Relaxed surfaces of AlPd5Co2S2 (I4/mmm)

Miller indices refer to the conventional cell with roughly a = 3.8 Å, c = 18.5 Å. A slab's termination, or an adsorbate's site, needn't be the most stable one. Unless it was free, the lattice is the bulk crystal's, which may come from another functional.

A (001) slab (2 Al, 4 Co, 10 Pd and 4 S atoms, net moment 6.9 μB), relaxed in r2SCAN with the first 8 atoms held:
20
Lattice="3.879 0 0 0 3.879 0 0 0 31.3465" pbc="T T F"
Al 0 0 12.93
Pd 1.939 1.939 12.93
Pd 1.939 0 14.859
Pd 0 1.939 14.859
S 1.939 1.939 16.487
Co 1.939 0 17.604
Co 0 1.939 17.604
S 0 0 18.721
S 0 0 7.14
Co 1.939 0 8.225
Co 0 1.939 8.225
S 1.939 1.939 9.417
Pd 1.939 0 10.998
Pd 0 1.939 10.998
Pd 1.939 0 20.328
Pd 0 1.939 20.328
Pd 0 0 22.244
Al 1.939 1.939 22.332
Pd 1.939 0 24.125
Pd 0 1.939 24.125
